Relaxed structures: R-3m PdCoO2(0001) on Pm-3m Ti3AlC(111)

13 cells of PdCoO2(0001) on 3 of Ti3AlC(111), with [7-5-20] along [1-21]; the film is strained by +0.4% and +0.4% in the plane and +0.1% along its normal. The learned potential PET-MAD placed the film on the substrate, for up to three pairs of terminations. DFT then relaxed up to 6 Å on each side of the interface, with the rest of the substrate held and the rest of the film rigid, and the same atoms of each slab alone.

The interface (15 Al, 15 C, 26 Co, 52 O, 26 Pd and 45 Ti atoms), relaxed in r2SCAN+rVV10:
179
Lattice="0 10.1972 0 -8.831 -5.0986 0 0 0 35.84" pbc="T T F"
C -5.886 0 6.687
C -8.829 5.098 6.687
C -2.942 5.098 6.687
Ti -7.383 -4.263 7.678
Ti -5.885 -1.671 7.677
Ti -7.332 0.836 7.68
Ti -4.439 0.835 7.678
Ti -1.444 0.836 7.68
Ti -8.829 3.427 7.677
Ti -2.942 3.427 7.677
Ti -4.388 5.935 7.68
Ti -1.496 5.934 7.678
Al -8.827 -1.698 7.83
Al -5.883 3.4 7.83
Al -2.939 8.499 7.83
C -5.887 -3.399 8.901
C -2.943 1.7 8.901
C 0 6.798 8.901
Al -8.829 -5.096 10.139
Ti -7.355 -2.549 10.137
Ti -8.827 0.003 10.134
Al -5.886 0.003 10.139
Ti -2.94 0.003 10.134
Ti -7.359 2.548 10.133
Ti -4.411 2.55 10.137
Ti -1.472 2.548 10.133
Ti -5.883 5.102 10.134
Al -2.942 5.101 10.139
Ti -4.415 7.647 10.133
Ti -1.467 7.648 10.137
C -2.944 -1.699 11.333
C -5.887 3.399 11.333
C 0 3.399 11.333
Al -5.887 -3.399 12.521
Ti -7.359 -0.85 12.521
Ti -4.415 -0.85 12.521
Ti -1.472 -0.85 12.521
Ti -5.887 1.7 12.521
Al -2.944 1.7 12.521
Ti 0 1.699 12.521
Ti -7.359 4.249 12.521
Ti -4.415 4.249 12.521
Ti -1.472 4.249 12.521
Ti -2.944 6.798 12.521
Al 0 6.798 12.521
C -5.882 0.003 13.726
C -0.008 0.006 13.726
C -2.947 5.089 13.726
Ti -5.903 -1.726 14.896
Ti -7.355 0.811 14.948
Ti -8.811 3.427 14.947
Ti -7.341 5.957 14.9
Ti -4.438 5.963 14.898
Al -2.928 -1.69 14.951
Ti -4.402 0.801 14.967
Ti -1.45 0.889 14.959
Al -5.896 3.377 14.955
Ti -3.008 3.402 14.963
Al -0.024 3.41 14.953
Ti -1.519 5.959 14.954
C -5.891 -3.4 16.136
C -0.004 6.799 16.085
C -2.947 1.698 16.177
Al -8.735 -5.005 17.315
Ti -7.36 -2.518 17.3
Al -5.867 -0.131 17.316
Ti -7.345 2.461 17.314
Ti -5.907 5.088 17.304
Al -3.067 5.137 17.316
Ti -0.089 5.119 17.308
Ti -4.392 7.625 17.293
Ti -1.402 7.719 17.316
Ti -2.728 0.008 17.377
Ti -4.526 2.351 17.376
Ti -1.582 2.739 17.365
Pd -7.442 -3.903 19.348
Pd -5.534 -1.775 19.342
Pd -6.191 1.116 19.34
Pd -1.822 4.789 19.338
Pd -4.654 5.711 19.345
Pd -0.808 9.392 19.346
Pd -8.093 -1.112 19.367
Pd -3.691 0.293 19.437
Pd -1.312 1.773 19.427
Pd -3.823 3.087 19.43
Pd -6.733 3.741 19.365
Pd -0.008 6.81 19.37
Pd -2.814 7.609 19.367
O -7.481 -3.783 21.506
O -5.443 -1.817 21.504
O -8.163 -1.036 21.518
O -3.402 0.142 21.545
O -6.129 0.93 21.507
O -1.368 2.102 21.541
O -4.087 2.885 21.542
O -6.8 3.669 21.518
O -2.038 4.847 21.506
O -4.76 5.63 21.504
O -0.009 6.81 21.522
O -2.725 7.596 21.518
O -0.689 9.547 21.509
Co -7.028 -2.214 22.467
Co -2.269 -1.038 22.478
Co -4.993 -0.253 22.474
Co -7.709 0.534 22.471
Co -0.232 0.924 22.474
Co -2.953 1.71 22.494
Co -5.675 2.492 22.477
Co -8.387 3.279 22.472
Co -0.914 3.675 22.476
Co -3.632 4.457 22.474
Co -6.346 5.24 22.468
Co -1.594 6.415 22.47
Co -4.313 7.202 22.467
O -5.895 -3.389 23.423
O -8.61 -2.605 23.428
O -3.86 -1.43 23.428
O -6.579 -0.647 23.425
O -1.813 0.53 23.434
O -4.544 1.314 23.434
O -7.257 2.101 23.428
O -2.498 3.286 23.433
O -5.217 4.065 23.428
O -7.929 4.847 23.426
O -0.462 5.241 23.428
O -3.179 6.027 23.425
O -1.139 7.982 23.428
Pd -5.894 -3.388 25.419
Pd -8.611 -2.604 25.419
Pd -3.856 -1.427 25.419
Pd -6.574 -0.643 25.419
Pd -1.818 0.534 25.419
Pd -4.536 1.318 25.419
Pd -7.253 2.103 25.419
Pd -2.498 3.279 25.419
Pd -5.215 4.064 25.419
Pd -7.932 4.848 25.419
Pd -0.46 5.24 25.419
Pd -3.177 6.025 25.419
Pd -1.139 7.986 25.419
O -5.894 -3.386 27.383
O -8.611 -2.601 27.383
O -3.856 -1.425 27.383
O -6.573 -0.64 27.383
O -1.818 0.536 27.383
O -4.535 1.321 27.383
O -7.252 2.105 27.383
O -2.497 3.282 27.383
O -5.214 4.066 27.383
O -7.931 4.851 27.383
O -0.459 5.243 27.383
O -3.176 6.027 27.383
O -1.138 7.988 27.383
Co -7.48 -3.777 28.363
Co -5.442 -1.816 28.363
Co -8.159 -1.032 28.363
Co -3.404 0.145 28.363
Co -6.121 0.929 28.363
Co -1.366 2.106 28.363
Co -4.083 2.89 28.363
Co -6.8 3.675 28.363
Co -2.045 4.851 28.363
Co -4.762 5.636 28.363
Co -0.007 6.812 28.363
Co -2.724 7.596 28.363
Co -0.686 9.558 28.363
O -7.026 -2.209 29.224
O -2.271 -1.032 29.224
O -4.989 -0.248 29.224
O -7.706 0.537 29.224
O -0.233 0.929 29.224
O -2.951 1.713 29.224
O -5.668 2.498 29.224
O -8.385 3.282 29.224
O -0.913 3.674 29.224
O -3.63 4.459 29.224
O -6.347 5.243 29.224
O -1.592 6.42 29.224
O -4.309 7.204 29.224

The strained slab of R-3m PdCoO2(0001) alone (26 Co, 52 O and 26 Pd atoms), relaxed in r2SCAN+rVV10:
104
Lattice="0 10.1972 0 -8.831 -5.0986 0 0 0 23.04" pbc="T T F"
Pd -7.492 -3.781 6.639
Pd -5.454 -1.82 6.639
Pd -8.171 -1.036 6.639
Pd -3.417 0.141 6.639
Pd -6.133 0.925 6.639
Pd -1.378 2.102 6.639
Pd -4.096 2.886 6.639
Pd -6.813 3.671 6.639
Pd -2.058 4.847 6.639
Pd -4.775 5.631 6.639
Pd -0.02 6.808 6.639
Pd -2.737 7.592 6.639
Pd -0.699 9.553 6.639
O -7.487 -3.788 8.68
O -5.45 -1.827 8.681
O -8.167 -1.043 8.68
O -3.412 0.133 8.68
O -6.129 0.918 8.68
O -1.374 2.095 8.681
O -4.091 2.879 8.681
O -6.808 3.664 8.68
O -2.053 4.84 8.68
O -4.77 5.624 8.68
O -0.015 6.801 8.68
O -2.732 7.586 8.68
O -0.695 9.546 8.681
Co -7.035 -2.22 9.633
Co -2.28 -1.043 9.634
Co -4.997 -0.259 9.633
Co -7.714 0.526 9.633
Co -0.241 0.918 9.633
Co -2.959 1.702 9.633
Co -5.676 2.486 9.633
Co -8.393 3.271 9.633
Co -0.921 3.663 9.633
Co -3.638 4.448 9.633
Co -6.356 5.232 9.634
Co -1.601 6.408 9.633
Co -4.318 7.193 9.633
O -5.902 -3.396 10.592
O -8.62 -2.612 10.592
O -3.865 -1.436 10.592
O -6.581 -0.651 10.591
O -1.826 0.526 10.591
O -4.544 1.31 10.592
O -7.261 2.094 10.592
O -2.506 3.27 10.591
O -5.223 4.055 10.591
O -7.941 4.839 10.592
O -0.468 5.232 10.592
O -3.185 6.016 10.592
O -1.147 7.977 10.591
Pd -5.902 -3.395 12.591
Pd -8.619 -2.611 12.591
Pd -3.864 -1.434 12.591
Pd -6.581 -0.65 12.591
Pd -1.826 0.527 12.591
Pd -4.543 1.311 12.591
Pd -7.26 2.096 12.591
Pd -2.505 3.272 12.591
Pd -5.222 4.057 12.591
Pd -7.939 4.841 12.591
Pd -0.467 5.233 12.591
Pd -3.184 6.018 12.591
Pd -1.146 7.979 12.591
O -5.901 -3.393 14.554
O -8.618 -2.608 14.554
O -3.863 -1.432 14.554
O -6.58 -0.647 14.554
O -1.825 0.529 14.554
O -4.542 1.314 14.554
O -7.259 2.098 14.554
O -2.504 3.275 14.554
O -5.221 4.059 14.554
O -7.939 4.844 14.554
O -0.466 5.236 14.554
O -3.183 6.02 14.554
O -1.146 7.981 14.554
Co -7.487 -3.784 15.535
Co -5.449 -1.823 15.535
Co -8.166 -1.039 15.535
Co -3.411 0.138 15.535
Co -6.128 0.922 15.535
Co -1.373 2.099 15.535
Co -4.09 2.883 15.535
Co -6.808 3.668 15.535
Co -2.052 4.844 15.535
Co -4.769 5.628 15.535
Co -0.014 6.805 15.535
Co -2.732 7.59 15.535
Co -0.694 9.55 15.535
O -7.034 -2.216 16.395
O -2.279 -1.039 16.395
O -4.996 -0.255 16.395
O -7.713 0.53 16.395
O -0.241 0.922 16.395
O -2.958 1.706 16.395
O -5.675 2.491 16.395
O -8.392 3.275 16.395
O -0.92 3.667 16.395
O -3.637 4.452 16.395
O -6.354 5.236 16.395
O -1.599 6.413 16.395
O -4.316 7.197 16.395

The interface (15 Al, 15 C, 26 Co, 52 O, 26 Pd and 45 Ti atoms), relaxed in r2SCAN+rVV10:
179
Lattice="0 10.1972 0 -8.831 -5.0986 0 0 0 35.84" pbc="T T F"
C -5.886 0 6.861
C -8.829 5.098 6.861
C -2.942 5.098 6.861
Ti -7.383 -4.263 7.852
Ti -5.885 -1.671 7.85
Ti -7.332 0.836 7.854
Ti -4.439 0.835 7.852
Ti -1.444 0.836 7.854
Ti -8.829 3.427 7.85
Ti -2.942 3.427 7.85
Ti -4.388 5.935 7.854
Ti -1.496 5.934 7.852
Al -8.827 -1.698 8.004
Al -5.883 3.4 8.004
Al -2.939 8.499 8.004
C -5.887 -3.399 9.075
C -2.943 1.7 9.075
C 0 6.798 9.075
Al -8.829 -5.096 10.312
Ti -7.355 -2.549 10.31
Ti -8.827 0.003 10.308
Al -5.886 0.003 10.312
Ti -2.94 0.003 10.308
Ti -7.359 2.548 10.306
Ti -4.411 2.55 10.31
Ti -1.472 2.548 10.306
Ti -5.883 5.102 10.308
Al -2.942 5.101 10.312
Ti -4.415 7.647 10.306
Ti -1.467 7.648 10.31
C -2.944 -1.699 11.506
C -5.887 3.399 11.506
C 0 3.399 11.506
Al -5.887 -3.399 12.695
Ti -7.359 -0.85 12.695
Ti -4.415 -0.85 12.695
Ti -1.472 -0.85 12.695
Ti -5.887 1.7 12.695
Al -2.944 1.7 12.695
Ti 0 1.699 12.695
Ti -7.359 4.249 12.695
Ti -4.415 4.249 12.695
Ti -1.472 4.249 12.695
Ti -2.944 6.798 12.695
Al 0 6.798 12.695
C -5.883 -0.001 13.909
C -0.019 -0.009 13.898
C -2.932 5.119 13.91
Ti -7.313 -4.196 14.961
Ti -7.459 0.84 15.024
Ti -2.951 3.351 15.011
Ti -5.92 -1.707 15.125
Ti -1.491 0.883 15.082
Ti -8.827 3.36 15.081
Al -5.884 3.4 15.07
Al -0.007 3.397 15.133
Ti -4.427 5.921 15.122
Ti -4.448 0.883 15.151
Ti -1.469 5.903 15.21
Al -2.92 8.493 15.193
C -2.959 1.716 16.348
C -5.888 6.758 16.321
C -0.006 6.847 16.424
Al -0.031 10.178 17.191
Al -5.884 -0.037 17.265
Ti -7.14 2.383 17.369
Ti -4.344 2.77 17.442
Ti -6.126 5.01 17.398
Al -2.992 5.189 17.377
Ti -7.407 -2.698 17.463
Ti -4.472 -2.494 17.529
Ti -8.648 -0.066 17.493
Ti -2.79 -0.005 17.511
Ti -1.53 2.694 17.474
Ti -1.415 7.454 17.835
O -1.144 9.33 18.317
O -7.751 -4.461 18.492
O -2.809 3.873 18.699
O -3.153 6.609 18.726
O -8.798 -1.814 18.816
O -6.779 0.155 18.879
O -5.962 -2.612 19.008
O -3.965 -0.818 18.98
O -1.992 1.309 19.033
O -5.373 4.72 19.141
O -0.685 5.96 19.102
O -4.734 2.01 19.16
O -7.506 2.832 19.177
Co -5.605 -1.106 20.117
Co -0.831 0.132 20.098
Co -3.575 0.826 20.138
Co -4.931 6.325 20.145
Co -7.643 -3.079 20.161
Co -8.327 -0.336 20.175
Co -6.313 1.63 20.161
Co -1.542 2.819 20.181
Co -4.269 3.564 20.178
Co -7.011 4.382 20.182
Co -2.224 5.493 20.171
Co -0.281 7.523 20.197
Co -2.815 8.219 20.22
O -2.422 -0.365 21.041
O -4.502 -2.307 21.06
O -7.181 -1.5 21.059
O -5.157 0.436 21.069
O -7.838 1.184 21.118
O -0.38 1.64 21.07
O -3.121 2.395 21.091
O -5.86 3.185 21.126
O -8.629 4.026 21.052
O -1.083 4.351 21.099
O -3.801 5.143 21.081
O -6.535 5.951 21.075
O -1.774 7.072 21.137
Pd -4.485 -2.308 23.082
Pd -7.179 -1.509 23.087
Pd -2.443 -0.353 23.075
Pd -5.145 0.439 23.091
Pd -7.847 1.207 23.103
Pd -0.391 1.627 23.088
Pd -3.12 2.394 23.097
Pd -5.844 3.184 23.107
Pd -8.578 3.988 23.085
Pd -1.078 4.354 23.103
Pd -3.799 5.146 23.098
Pd -6.522 5.939 23.088
Pd -1.755 7.096 23.117
O -4.471 -2.307 25.089
O -7.188 -1.522 25.089
O -2.433 -0.346 25.089
O -5.15 0.439 25.089
O -7.867 1.223 25.089
O -0.395 1.615 25.089
O -3.112 2.4 25.089
O -5.83 3.184 25.089
O -8.547 3.969 25.089
O -1.074 4.361 25.089
O -3.792 5.145 25.089
O -6.509 5.93 25.089
O -1.754 7.106 25.089
Co -8.095 -4.66 26.04
Co -6.057 -2.699 26.04
Co -8.774 -1.915 26.04
Co -4.019 -0.738 26.04
Co -6.736 0.046 26.04
Co -1.981 1.223 26.04
Co -4.698 2.007 26.04
Co -7.415 2.792 26.04
Co -2.66 3.968 26.04
Co -5.378 4.753 26.04
Co -0.623 5.929 26.04
Co -3.34 6.714 26.04
Co -1.302 8.675 26.04
O -7.641 -3.092 26.974
O -5.603 -1.131 26.974
O -8.321 -0.346 26.974
O -0.848 0.046 26.974
O -3.566 0.83 26.974
O -6.283 1.615 26.974
O -1.528 2.791 26.974
O -4.245 3.576 26.974
O -6.962 4.36 26.974
O -2.207 5.537 26.974
O -4.924 6.321 26.974
O -0.169 7.498 26.974
O -2.886 8.282 26.974
Pd -7.63 -3.081 29.036
Pd -5.592 -1.12 29.036
Pd -8.31 -0.336 29.036
Pd -0.837 0.056 29.036
Pd -3.554 0.841 29.036
Pd -6.272 1.625 29.036
Pd -1.516 2.802 29.036
Pd -4.234 3.586 29.036
Pd -6.951 4.371 29.036
Pd -2.196 5.547 29.036
Pd -4.913 6.332 29.036
Pd -0.158 7.508 29.036
Pd -2.875 8.293 29.036

The strained slab of R-3m PdCoO2(0001) alone (26 Co, 52 O and 26 Pd atoms), relaxed in r2SCAN+rVV10:
104
Lattice="0 10.1972 0 -8.831 -5.0986 0 0 0 23.04" pbc="T T F"
O -8.065 -4.373 6.619
O -6.027 -2.412 6.62
O -8.745 -1.628 6.62
O -3.989 -0.45 6.62
O -6.707 0.334 6.62
O -1.951 1.51 6.619
O -4.669 2.294 6.619
O -7.386 3.079 6.619
O -2.631 4.256 6.619
O -5.348 5.04 6.62
O -0.593 6.217 6.62
O -3.31 7.001 6.619
O -1.272 8.962 6.62
Co -7.613 -2.804 7.495
Co -2.857 -1.627 7.495
Co -5.575 -0.842 7.495
Co -8.292 -0.058 7.495
Co -0.819 0.334 7.495
Co -3.537 1.119 7.495
Co -6.254 1.903 7.495
Co -1.499 3.079 7.495
Co -4.216 3.864 7.495
Co -6.934 4.648 7.495
Co -2.178 5.825 7.495
Co -4.895 6.609 7.495
Co -0.14 7.786 7.495
O -4.442 -2.019 8.475
O -7.159 -1.235 8.475
O -2.404 -0.058 8.475
O -5.122 0.726 8.475
O -7.839 1.51 8.475
O -0.366 1.903 8.475
O -3.084 2.687 8.475
O -5.801 3.472 8.475
O -8.518 4.256 8.475
O -1.046 4.648 8.475
O -3.763 5.432 8.475
O -6.48 6.217 8.475
O -1.725 7.394 8.475
Pd -4.442 -2.019 10.452
Pd -7.159 -1.235 10.452
Pd -2.404 -0.059 10.452
Pd -5.121 0.726 10.452
Pd -7.838 1.51 10.452
Pd -0.366 1.903 10.452
Pd -3.083 2.687 10.452
Pd -5.801 3.471 10.452
Pd -8.518 4.256 10.452
Pd -1.045 4.648 10.452
Pd -3.763 5.432 10.452
Pd -6.48 6.217 10.452
Pd -1.725 7.393 10.452
O -4.443 -2.021 12.451
O -7.16 -1.236 12.451
O -2.405 -0.06 12.451
O -5.122 0.725 12.451
O -7.839 1.509 12.451
O -0.367 1.901 12.451
O -3.084 2.686 12.451
O -5.801 3.47 12.451
O -8.519 4.255 12.451
O -1.046 4.647 12.451
O -3.764 5.431 12.451
O -6.481 6.216 12.451
O -1.726 7.392 12.451
Co -8.067 -4.374 13.402
Co -6.029 -2.413 13.402
Co -8.746 -1.629 13.402
Co -3.991 -0.452 13.402
Co -6.708 0.332 13.402
Co -1.953 1.509 13.402
Co -4.67 2.293 13.402
Co -7.388 3.078 13.402
Co -2.632 4.254 13.402
Co -5.35 5.039 13.402
Co -0.595 6.215 13.402
Co -3.312 7 13.402
Co -1.274 8.96 13.402
O -7.613 -2.806 14.336
O -2.858 -1.629 14.336
O -5.575 -0.845 14.336
O -8.293 -0.06 14.336
O -0.82 0.332 14.336
O -3.538 1.116 14.336
O -6.255 1.901 14.336
O -1.5 3.077 14.336
O -4.217 3.862 14.336
O -6.934 4.646 14.336
O -2.179 5.823 14.336
O -4.896 6.607 14.336
O -0.141 7.784 14.336
Pd -7.602 -2.795 16.398
Pd -2.847 -1.619 16.398
Pd -5.564 -0.834 16.398
Pd -8.282 -0.05 16.398
Pd -0.809 0.342 16.398
Pd -3.526 1.127 16.398
Pd -6.244 1.911 16.398
Pd -1.488 3.088 16.398
Pd -4.206 3.872 16.398
Pd -6.923 4.657 16.398
Pd -2.168 5.833 16.398
Pd -4.885 6.618 16.398
Pd -0.13 7.794 16.398

The interface (15 Al, 15 C, 26 Co, 52 O, 26 Pd and 45 Ti atoms), relaxed in r2SCAN+rVV10:
179
Lattice="0 10.1972 0 -8.831 -5.0986 0 0 0 35.84" pbc="T T F"
Al -5.882 -3.396 7.134
Al -8.826 1.703 7.134
Al -2.938 1.703 7.134
Ti -8.829 -3.366 7.293
Ti -7.383 -0.862 7.29
Ti -4.383 -0.862 7.296
Ti -1.496 -0.862 7.29
Ti -5.885 1.733 7.293
Ti -7.327 4.237 7.296
Ti -4.439 4.236 7.29
Ti -1.44 4.237 7.296
Ti -2.942 6.831 7.293
C -5.887 0.001 8.408
C 0 0.001 8.408
C -2.944 5.099 8.408
Ti -7.356 -4.245 9.616
Al -8.827 -1.695 9.59
Ti -5.884 -1.702 9.618
Al -2.94 -1.695 9.59
Ti -7.359 0.854 9.619
Ti -4.413 0.854 9.616
Ti -1.472 0.854 9.619
Ti -8.827 3.397 9.618
Al -5.884 3.404 9.59
Ti -2.94 3.397 9.618
Ti -4.416 5.952 9.619
Ti -1.469 5.953 9.616
C -5.888 -3.399 10.806
C -2.944 1.699 10.806
C 0 6.798 10.806
Ti -7.359 -2.549 11.99
Ti -4.415 -2.549 11.99
Al -5.887 0 11.99
Ti -2.944 0 11.99
Al 0 0 11.99
Ti -7.359 2.549 11.99
Ti -4.415 2.549 11.99
Ti -1.472 2.549 11.99
Ti -5.887 5.099 11.99
Al -2.944 5.099 11.99
Ti 0 5.099 11.99
Ti -1.472 7.648 11.99
C -5.873 3.412 13.202
C -0.018 3.405 13.203
C -2.942 8.479 13.202
Ti -8.774 -3.421 14.364
Ti -7.312 -0.911 14.36
Ti -4.389 -0.777 14.358
Ti -1.484 -0.786 14.362
Ti -5.971 1.687 14.358
Al -2.946 1.741 14.367
Ti -7.41 4.207 14.363
Al -5.853 6.78 14.366
Al -0.036 6.776 14.365
Ti -4.461 4.228 14.507
Ti -1.434 4.224 14.501
Ti -2.943 6.846 14.505
C -5.887 0.001 15.558
C 0 -0.001 15.591
C -2.943 5.098 15.64
Ti -5.712 -1.697 16.684
Ti -7.454 0.703 16.677
Ti -4.503 1.004 16.68
Ti -1.43 0.969 16.692
Ti -7.278 5.851 16.693
Ti -0.122 8.469 16.686
Ti -4.404 5.954 16.849
Ti -2.955 3.417 16.854
Ti -1.485 5.937 16.854
Al -8.774 -1.77 16.998
Al -2.911 -1.617 16.996
Al -5.975 3.385 17.007
C -6.073 -3.222 18.164
C -3.006 1.459 18.157
C -8.588 1.764 18.16
Pd -8.149 -3.636 18.867
Pd -6.712 -1.357 18.894
Pd -1.63 -0.134 18.872
Pd -4.309 -0.037 18.887
Pd -6.655 1.402 18.893
Pd -7.911 3.775 18.867
Pd -2.947 5.099 18.928
Pd -4.401 2.746 18.989
Pd -1.636 2.68 18.969
Pd -0.186 5.001 18.973
Pd -5.697 5.181 18.974
Pd -1.49 7.446 18.977
Pd -4.241 7.537 18.972
O -4.972 3.139 21.035
O -0.236 4.324 21.035
O -3.63 7.83 21.035
O -8.372 -3.529 21.061
O -6.361 -1.562 21.063
O -1.594 -0.387 21.061
O -4.304 0.371 21.061
O -7.007 1.186 21.061
O -2.229 2.373 21.069
O -7.704 3.914 21.061
O -2.946 5.097 21.072
O -5.665 5.839 21.071
O -0.945 7.079 21.071
Co -5.219 -2.754 22.007
Co -7.925 -1.962 22.015
Co -3.175 -0.784 22.014
Co -5.89 -0.001 22.019
Co -8.609 0.794 22.008
Co -1.128 1.176 22.024
Co -3.842 1.956 22.006
Co -6.571 2.742 22.015
Co -1.81 3.925 22.029
Co -4.529 4.7 22.03
Co -7.252 5.484 22.025
Co -2.5 6.667 22.03
Co -0.459 8.633 22.024
O -6.796 -3.137 22.97
O -4.763 -1.191 22.968
O -7.483 -0.383 22.968
O -0.003 -0.001 22.977
O -2.722 0.781 22.97
O -5.423 1.569 22.967
O -8.152 2.352 22.97
O -0.676 2.748 22.975
O -3.391 3.521 22.974
O -6.115 4.306 22.975
O -1.359 5.5 22.974
O -4.089 6.271 22.974
O -2.047 8.237 22.975
Pd -6.795 -3.138 24.963
Pd -4.757 -1.177 24.963
Pd -7.474 -0.393 24.963
Pd -0.002 0 24.963
Pd -2.719 0.784 24.963
Pd -5.436 1.568 24.963
Pd -8.153 2.353 24.963
Pd -0.681 2.745 24.963
Pd -3.398 3.529 24.963
Pd -6.115 4.314 24.963
Pd -1.36 5.49 24.963
Pd -4.077 6.275 24.963
Pd -2.039 8.236 24.963
O -6.794 -3.136 26.927
O -4.756 -1.175 26.927
O -7.473 -0.39 26.927
O -0.001 0.002 26.927
O -2.718 0.787 26.927
O -5.435 1.571 26.927
O -8.152 2.355 26.927
O -0.68 2.748 26.927
O -3.397 3.532 26.927
O -6.115 4.316 26.927
O -1.359 5.493 26.927
O -4.077 6.277 26.927
O -2.039 8.238 26.927
Co -8.38 -3.527 27.907
Co -6.342 -1.566 27.907
Co -1.587 -0.39 27.907
Co -4.304 0.395 27.907
Co -7.021 1.179 27.907
Co -2.266 2.356 27.907
Co -4.983 3.14 27.907
Co -7.701 3.925 27.907
Co -0.228 4.317 27.907
Co -2.945 5.101 27.907
Co -5.663 5.886 27.907
Co -0.907 7.062 27.907
Co -3.625 7.847 27.907
O -5.21 -2.743 28.767
O -7.927 -1.959 28.767
O -3.172 -0.782 28.767
O -5.889 0.002 28.767
O -8.606 0.787 28.767
O -1.134 1.179 28.767
O -3.851 1.963 28.767
O -6.568 2.748 28.767
O -1.813 3.924 28.767
O -4.53 4.709 28.767
O -7.247 5.493 28.767
O -2.492 6.67 28.767
O -0.454 8.631 28.767
